Relaxed structures: amorphous B70Si30 oxynitride with 25% N

A learned potential made each cell by melting and quenching, and DFT then relaxed it at 0 K.

A cell of the glass, with its volume free (B29N15O45Si12), relaxed in r2SCAN+rVV10:
101
Lattice="10.4973 0 0 0 10.4973 0 0 0 10.4973" pbc="T T T"
B 9.422 4.35 0.05
O 8.088 1.313 0.334
Si 4.85 7.307 0.328
O 9.313 6.995 0.423
O 3.066 3.05 0.559
B 6.957 4.236 0.621
O 9.897 3.254 0.746
B 9.271 8.336 0.744
B 3.54 1.81 0.827
N 2.421 5.363 0.761
N 4.099 8.776 0.84
B 2.356 3.986 1.247
O 4.881 6.412 1.654
N 6.719 4.922 1.84
B 1.977 6.325 1.768
O 4.31 1.602 1.946
O 9.706 8.701 1.959
B 3.349 8.695 2.082
O 0.755 6.033 2.237
O 1.77 3.594 2.421
B 5.479 5.431 2.363
N 2.622 7.475 2.494
B 7.661 5.79 2.577
O 8.874 5.246 2.819
N 3.342 9.819 3.041
Si 4.614 0.555 3.145
O 7.295 7.014 3.056
O 6.201 0.232 3.157
O 8.979 0.938 3.221
B 0.861 3.326 3.401
Si 10.252 5.745 3.458
B 10.298 0.867 3.58
O 5.073 5.045 3.597
Si 9.673 8.713 3.575
O 0.621 1.977 3.687
B 2.574 7.136 3.912
N 0.382 10.02 3.878
Si 7.636 0.281 4.025
O 0.3 4.353 4.143
N 8.115 9.115 4.122
O 10.096 7.215 4.179
B 7.143 7.942 4.157
Si 2.033 9.713 4.155
O 2.802 5.939 4.476
O 4.232 1.176 4.582
O 3.481 3.397 4.75
Si 4.016 4.911 4.789
O 2.135 8.143 4.78
N 6.186 7.828 5.133
N 7.474 1.356 5.309
B 3.591 2.143 5.254
B 7.672 2.541 5.772
O 2.409 10.086 5.776
O 7.874 3.782 6.157
O 4.64 5.141 6.262
B 6.329 7.233 6.347
B 2.23 8.574 6.342
N 2.94 1.823 6.512
O 7.287 6.096 6.456
B 2.172 0.661 6.678
O 1.823 4.205 6.828
B 7.204 4.828 6.857
O 3.382 8.065 6.859
O 0.677 6.168 7
N 0.919 8.548 7.041
B 4.973 4.489 7.438
N 1.107 0.457 7.597
Si 2.683 3.091 7.615
B 1.533 5.295 7.573
B 0.446 7.344 7.628
N 5.661 7.671 7.643
B 0.33 9.738 7.57
B 4.402 8.344 7.74
N 6.299 4.415 7.933
O 4.075 3.703 8.119
O 9.603 9.811 8.146
O 7.838 8.273 8.4
O 6.718 1.996 8.491
B 6.578 7.852 8.735
O 4.149 9.339 8.718
O 9.69 2.217 8.84
O 2.109 5.502 8.791
Si 0.677 1.495 8.874
O 1.839 2.594 8.869
B 6.402 3.304 8.871
O 10.353 7.386 8.871
B 8.812 9.031 8.957
O 3.925 6.551 9.72
O 10.239 5.164 9.803
B 9.947 6.489 9.832
B 2.835 5.757 9.907
Si 6.664 1.588 10.106
O 6.24 7.676 10.074
Si 4.342 10.034 10.172
O 5.811 0.239 10.309
N 6.172 3.253 10.348
O 8.922 9.254 10.311
O 3.322 0.785 10.419
O 0.396 0.911 10.418
O 8.11 4.599 10.44
Si 9.544 1.863 10.468

A cell of the glass, with its volume free (B29N15O45Si12), relaxed in r2SCAN+rVV10:
101
Lattice="10.721 0 0 0 10.721 0 0 0 10.721" pbc="T T T"
B 8.42 0.553 0.156
B 1.99 2.039 0.205
O 4.57 4.142 0.247
O 10.521 4.633 0.34
B 3.406 6.888 0.256
O 0.506 9.495 0.456
O 4.252 9.652 0.499
B 0.665 0.13 0.616
B 5.833 3.797 0.589
O 2.883 5.695 0.693
O 10.004 7.233 0.906
O 4.537 7.344 0.871
O 3.003 1.717 1.103
B 3.554 4.573 1.083
B 4.96 8.632 1.083
Si 9.9 5.683 1.388
O 8.667 0.336 1.506
O 8.323 5.335 1.565
Si 0.239 8.367 1.565
O 0.276 0.762 1.781
O 6.262 3.656 1.887
O 6.041 8.788 1.913
O 1.577 7.59 2.123
B 3.523 2.383 2.198
B 9.738 0.646 2.305
N 3.295 3.823 2.277
Si 7.659 4.194 2.497
O 8.855 3.139 2.745
O 0.022 5.585 2.786
O 10.392 9.064 2.928
B 5.975 9.442 3.108
O 4.199 1.73 3.169
Si 1.246 6.522 3.338
O 4.756 9.975 3.436
B 2.794 4.289 3.523
O 9.641 0.961 3.66
O 2.489 5.608 3.76
N 8.014 7.385 3.82
B 7.628 6.203 4.014
Si 9.462 2.495 4.113
N 7.284 4.861 4.056
N 7.054 9.646 4.051
Si 4.458 0.595 4.296
B 8.111 8.68 4.325
O 2.593 3.346 4.496
Si 0.021 8.845 4.534
O 0.78 7.398 4.621
O 0.012 3.313 4.709
B 6.933 10.687 5.035
O 3.14 0.288 5.149
O 1.017 9.97 5.123
O 8.321 2.66 5.249
N 5.828 0.858 5.326
N 9.233 8.962 5.27
B 1.808 0.32 5.385
Si 1.399 3.041 5.528
Si 7.485 4.01 5.546
O 7.946 0.091 5.928
O 1.284 1.477 5.907
B 8.906 9.906 6.287
N 6.137 3.465 6.421
O 8.343 5.101 6.425
O 4.578 5.335 6.689
Si 6.05 1.771 6.839
O 1.724 3.972 6.806
B 5.546 4.533 7.211
B 3.924 6.3 7.414
O 4.582 1.632 7.601
O 4.553 7.536 7.614
B 8.734 4.988 7.727
N 9.248 10.034 7.706
B 1.758 4.86 7.825
B 5.549 8.36 7.798
B 10.308 0.272 8.019
N 7.242 1.311 8.044
N 2.626 6.052 7.959
N 6.475 9.222 7.982
O 10.01 1.63 8.139
O 0.911 10.596 8.172
O 9.403 6.069 8.258
Si 7.649 10.338 8.445
O 6.002 4.844 8.476
N 8.298 3.87 8.555
B 4.344 0.891 8.699
Si 8.574 2.188 8.727
B 10.673 6.062 8.717
N 0.712 4.793 8.853
O 0.681 7.204 8.914
B 2.041 6.981 8.959
N 3.223 0.07 9.119
B 1.789 0.258 9.145
B 6.995 4.137 9.132
O 5.208 0.688 9.807
O 2.806 7.544 9.937
B 0.734 4.206 10.148
O 7.935 10.272 10.079
B 4.184 10.545 10.228
N 1.273 0.911 10.344
O 8.703 1.78 10.329
O 6.784 3.636 10.363
O 1.72 3.315 10.556

A cell of the glass, with its volume free (B27N15O44Si13), relaxed in r2SCAN+rVV10:
99
Lattice="10.9532 0 0 0 10.9532 0 0 0 10.9532" pbc="T T T"
O 10.65 8.017 0.093
O 3.842 6.434 0.239
B 0.071 6.702 0.28
B 6.375 7.224 0.28
O 2.271 1.807 0.635
N 2.733 4.273 0.592
Si 0.149 9.41 0.726
B 3.857 5.208 0.836
B 3.14 2.956 0.91
B 2.745 9.237 0.978
O 10.289 5.867 1.082
Si 9.612 0.865 1.183
O 4.3 2.573 1.464
O 3.887 9.66 1.549
O 0.056 1.693 1.558
O 1.524 9.284 1.627
O 10.01 10.285 1.552
N 4.96 4.861 1.71
N 6.318 7.049 1.685
B 1.343 1.454 1.797
O 8.391 1.657 1.854
B 5.247 3.487 1.958
B 5.592 6.049 2.361
B 10.311 6.123 2.453
B 6.676 8.303 2.462
N 7.901 8.811 2.619
N 6.345 2.95 2.725
B 7.688 2.347 2.804
B 4.547 9.808 2.771
O 1.893 1.051 2.929
N 10.179 7.432 2.987
B 9.106 8.542 3.134
O 10.585 4.981 3.199
N 5.495 8.864 3.223
O 4.222 10.909 3.533
O 5.263 6.24 3.699
B 10.706 8.179 4.111
Si 2.866 0.538 4.156
B 6.41 2.715 4.161
O 9.817 9.219 4.21
N 7.864 2.452 4.255
Si 4.986 7.726 4.345
O 3.401 8.006 4.518
Si 10.737 4.701 4.782
O 0.879 8.01 4.84
O 3.144 1.884 5.007
O 1.341 4.42 5.125
O 2.197 10.332 5.079
N 5.506 2.608 5.244
B 4.05 2.871 5.283
O 9.912 3.389 5.254
Si 2.216 8.711 5.344
B 8.598 2.964 5.361
O 10.111 6.002 5.528
O 3.633 4.111 5.674
B 2.464 4.833 5.775
O 5.64 7.724 5.824
O 8.056 6.784 6.333
O 2.465 5.965 6.522
B 9.171 6.031 6.507
N 7.893 3.127 6.648
Si 6.322 2.363 6.742
O 2.436 8.314 6.924
Si 6.626 7.196 6.963
O 6.519 0.806 7.27
B 2.637 7.021 7.362
O 9.391 5.243 7.61
O 5.918 5.95 7.735
O 5.172 2.857 7.792
Si 8.633 3.878 8.037
O 6.884 8.343 8.065
B 6.98 0.679 8.555
O 2.988 6.778 8.662
B 4.474 3.247 8.872
O 4.548 9.265 8.887
N 9.721 2.916 8.968
O 7.655 1.749 9.098
O 7.445 4.27 9.051
Si 6.181 5.229 9.162
Si 6.128 9.124 9.244
O 3.344 2.582 9.301
N 0.798 1.579 9.35
B 0.15 2.903 9.403
O 6.788 10.583 9.362
B 8.947 1.845 9.533
O 4.856 4.35 9.567
O 3.195 0.05 9.698
B 3.507 9.658 9.671
Si 2.407 1.41 9.852
B 10.911 0.581 9.988
O 0.786 3.954 9.985
Si 2.7 7.095 10.22
N 9.562 0.892 10.419
O 6.502 6.191 10.367
O 0.57 10.402 10.43
N 2.788 8.761 10.536
N 1.307 6.203 10.693
O 6.315 8.497 10.712
B 1.571 4.756 10.759

A cell of the glass, with its volume free (B29N15O45Si12), relaxed in r2SCAN+rVV10:
101
Lattice="10.9047 0 0 0 10.9047 0 0 0 10.9047" pbc="T T T"
O 10.393 6.635 0.058
B 0.053 5.412 0.201
B 6.603 4.73 0.3
B 0.209 10.677 0.276
O 9.937 0.438 0.389
N 1.47 5.14 0.431
O 5.408 10.311 0.362
O 6.495 3.383 0.489
O 1.524 2.379 0.728
Si 2.692 6.28 0.667
B 4.14 9.915 0.697
Si 8.382 0.362 0.774
O 1.974 7.743 0.823
O 1.241 0.081 1.145
B 1.915 1.25 1.36
B 6.726 2.412 1.404
O 6.907 5.439 1.445
O 7.119 7.848 1.474
N 8.089 1.862 1.602
O 8.158 9.977 1.724
O 3.712 5.979 1.874
O 5.693 1.754 2.007
O 3.985 9.63 2.014
O 3.043 1.242 2.149
B 6.945 6.628 2.072
O 3.979 3.671 2.218
B 7.312 9.032 2.188
B 9.172 2.268 2.366
Si 4.266 2.159 2.693
B 3.9 4.914 2.714
N 10.24 2.521 3.038
O 6.742 9.196 3.428
N 6.837 6.593 3.549
Si 3.503 9.372 3.513
O 1.902 9.134 3.554
B 1.204 8.007 3.832
O 1.869 6.8 3.859
O 3.989 5.189 4.047
N 4.372 7.964 4.034
O 10.796 8.069 4.212
O 4.479 2.019 4.29
B 10.796 2.375 4.333
B 7.738 5.866 4.295
Si 6.054 7.973 4.255
Si 3.383 6.643 4.466
O 3.734 10.521 4.611
O 1.146 2.795 4.702
N 8.616 5.333 5.041
O 10.623 10.269 5.138
O 7.533 1.925 5.179
B 10.325 8.925 5.175
O 6.137 0.056 5.336
Si 4.661 0.741 5.293
N 9.944 1.776 5.401
B 7.348 0.603 5.537
B 9.771 0.367 5.566
B 8.693 2.453 5.721
O 6.432 7.967 5.845
B 1.509 3.299 5.937
O 1.441 4.661 6.066
O 3.243 6.627 6.068
N 8.491 10.832 6.121
O 9.584 8.359 6.207
B 8.885 4.912 6.353
N 8.493 3.526 6.717
O 4.334 1.097 6.819
Si 1.957 5.982 6.807
O 0.765 7.054 6.809
O 1.937 2.543 6.976
B 6.547 7.413 7.024
O 9.444 5.751 7.281
Si 10.126 7.233 7.266
B 7.303 3.224 7.379
B 8.421 10.222 7.395
N 6.218 2.789 7.883
O 7.172 10.162 8.043
N 6.697 6.825 8.135
Si 4.878 1.854 8.167
B 2.296 2.826 8.284
O 2.529 5.674 8.286
N 9.325 10.227 8.602
O 3.572 2.671 8.719
N 10.021 7.845 8.85
O 2.204 7.888 9.1
B 7.977 10.522 9.139
O 1.317 3.208 9.163
B 2.834 6.663 9.167
B 10.252 9.264 9.205
O 5.146 0.755 9.344
B 7.103 6.203 9.324
O 8.33 6.387 9.938
B 9.549 6.947 9.904
O 6.33 5.277 9.994
B 5.932 0.151 10.248
O 3.629 6.369 10.241
N 0.387 9.608 10.221
N 7.413 0.228 10.28
Si 1.904 8.775 10.448
O 3.176 9.781 10.646
Si 1.048 3.579 10.711
O 10.389 4.164 10.801

A cell of the glass, with its volume free (B29N15O45Si12), relaxed in r2SCAN+rVV10:
101
Lattice="10.723 0 0 0 10.723 0 0 0 10.723" pbc="T T T"
B 9.682 8.971 0.042
N 9.937 10.231 0.11
N 9.472 7.636 0.304
O 2.66 7.808 0.349
N 4.314 3.555 1.031
Si 2.913 4.646 0.987
Si 3.219 2.214 1.08
O 4.383 9.264 1.138
N 1.842 3.257 1.231
B 3.548 8.177 1.333
B 10.681 10.517 1.267
O 1.311 10.124 1.553
B 9.575 7.416 1.737
B 5.367 3.898 1.916
O 5.947 5.194 1.942
O 9.732 6.171 2.198
O 3.386 1.337 2.419
N 2.425 5.329 2.49
O 3.663 7.489 2.501
N 10.42 0.485 2.551
O 9.541 8.503 2.573
Si 1.509 3.823 2.837
B 1.041 10.721 2.786
N 5.906 3.265 3.118
B 3.146 6.393 3.133
B 8.415 9.027 3.135
O 10.671 4.06 3.176
Si 6.555 4.837 3.447
O 7.309 8.247 3.365
B 9.376 0.548 3.516
B 2.533 1.417 3.475
Si 9.685 5.276 3.546
O 8.355 10.331 3.533
O 8.14 4.875 3.743
O 1.895 0.236 3.823
O 5.643 0.896 3.824
B 6.093 2.171 3.993
N 2.075 2.679 4.04
O 5.403 9.334 4.366
O 9.316 1.511 4.489
O 5.781 5.72 4.541
B 6.607 8.722 4.464
N 3.361 6.327 4.584
B 5.071 10.642 4.574
O 10.28 5.991 4.876
O 1.856 8.195 5.05
O 6.895 2.467 5.084
B 4.628 6.111 5.182
B 2.263 6.912 5.313
B 1.53 2.573 5.381
O 4.15 0.214 5.543
O 10.702 9.715 5.558
Si 8.221 1.771 5.668
O 7.231 8.58 5.68
O 0.512 3.367 5.797
B 1.05 8.881 5.907
B 0.206 5.782 6.076
O 1.51 6.176 6.209
O 2.06 1.67 6.294
O 7.766 0.381 6.354
O 4.475 2.663 6.517
O 4.766 6.411 6.513
Si 3.6 1.276 6.623
O 8.832 2.832 6.715
Si 7.509 9.611 6.898
Si 10.241 3.518 7.095
N 10.253 5.215 7.249
Si 10.35 9.778 7.198
O 6.124 4.641 7.414
B 5.752 6.009 7.367
N 1.034 8.799 7.364
O 8.916 9.112 7.586
O 10.332 0.565 7.746
Si 5.319 3.262 7.779
N 6.198 9.67 7.996
N 3.81 0.649 8.219
N 6.237 6.985 8.327
B 1.356 7.715 8.266
B 0.451 1.426 8.4
O 6.133 1.922 8.381
O 0.172 2.771 8.38
B 10.175 5.983 8.463
B 5.84 8.389 8.624
Si 5.482 0.425 8.715
O 4.169 3.763 8.85
O 0.297 6.997 8.77
O 2.589 7.428 8.764
O 1.515 0.944 9.061
B 2.849 0.981 9.267
O 9.15 5.749 9.356
B 6.385 6.307 9.629
B 4.312 4.832 9.687
O 5.142 8.442 9.821
O 5.56 5.307 9.967
B 2.803 6.927 10.039
O 5.517 0.02 10.307
N 3.158 5.541 10.292
B 8.682 6.654 10.259
O 3.289 1.282 10.518
O 7.359 6.692 10.512
B 5.012 9.519 10.687

A cell of the glass, with its volume free (B29N15O45Si12), relaxed in r2SCAN+rVV10:
101
Lattice="10.3424 0 0 0 10.3424 0 0 0 10.3424" pbc="T T T"
N 9.994 7.775 0.006
B 6.161 3.319 0.076
O 8.809 0.449 0.171
B 4.734 1.249 0.342
Si 6.313 7.895 0.935
O 7.359 9.128 0.942
B 10.336 2.673 1.019
O 5.384 3.953 1.022
O 9.167 5.675 1.002
O 1.919 5.816 0.951
B 8.546 9.748 0.998
O 3.074 7.825 1.286
N 3.972 1.934 1.377
O 9.028 2.743 1.403
O 6.989 6.483 1.374
B 10.252 8.261 1.373
B 1.949 7.091 1.453
B 4.349 3.339 1.685
O 1.018 3.204 1.781
B 8.04 5.689 1.769
O 9.553 9.313 1.864
B 3.818 8.688 2.038
O 0.862 7.627 2.107
N 5.208 8.368 2.151
O 3.68 4.047 2.642
Si 3.563 1.169 2.877
Si 8.53 3.091 2.902
N 3.309 9.788 2.879
N 8.025 4.769 2.96
O 7.232 2.227 3.289
Si 1.149 3.046 3.398
O 6.472 0.058 3.484
B 6.196 1.377 3.539
Si 5.933 8.901 3.593
O 4.892 1.756 3.738
B 3.225 4.758 3.719
O 7.379 8.128 3.7
N 2.178 1.709 3.764
O 9.903 2.831 3.805
N 1.901 4.396 4.23
O 3.938 5.829 4.234
B 2.733 9.449 4.179
B 8.09 4.934 4.372
O 1.9 8.408 4.408
O 8.747 6.145 4.88
N 4.946 8.39 4.973
B 2.515 1.305 5.132
O 6.439 6.238 5.096
Si 7.63 7.375 5.083
O 8.012 3.911 5.279
Si 4.867 6.688 5.254
N 3.083 10.33 5.337
B 1.484 4.671 5.592
B 9.995 6.137 5.643
B 1.489 7.852 5.599
N 0.13 7.451 5.811
N 0.059 4.777 5.931
O 5.731 0.221 6.105
O 2.351 2.2 6.143
Si 4.42 9.597 6.146
O 8.126 8.271 6.279
O 10.012 9.925 6.314
B 9.296 0.734 6.417
O 9.813 2.042 6.378
Si 9.233 3.572 6.378
O 7.94 0.69 6.522
O 2.479 7.632 6.53
O 2.36 5.014 6.559
B 9.575 8.539 6.619
O 4.933 3.946 6.781
N 4.665 6.318 6.909
B 6.772 0.251 6.99
B 5.483 5.149 7.207
Si 3.016 6.294 7.292
B 2.793 1.965 7.411
B 5.164 2.752 7.366
O 4.135 1.911 7.681
O 4.294 9.146 7.726
O 6.413 2.432 7.833
O 8.646 3.875 7.87
O 6.66 5.203 7.855
O 9.706 8.187 8.004
N 6.492 0.09 8.442
O 1.917 1.691 8.388
B 7.474 4.251 8.468
B 6.353 1.437 8.858
O 2.701 6.167 8.861
Si 5.217 9.425 9.053
B 10.118 8.651 9.179
O 0.311 9.94 9.347
B 1.463 2.451 9.411
O 0.142 5.537 9.416
O 2.037 3.703 9.589
O 7.178 3.987 9.795
Si 1.705 5.268 9.781
O 5.63 8.016 9.788
B 10.072 0.654 9.976
N 5.86 1.943 10.106
N 0.366 1.944 10.174
O 4.438 10.316 10.22
B 9.811 6.335 10.319
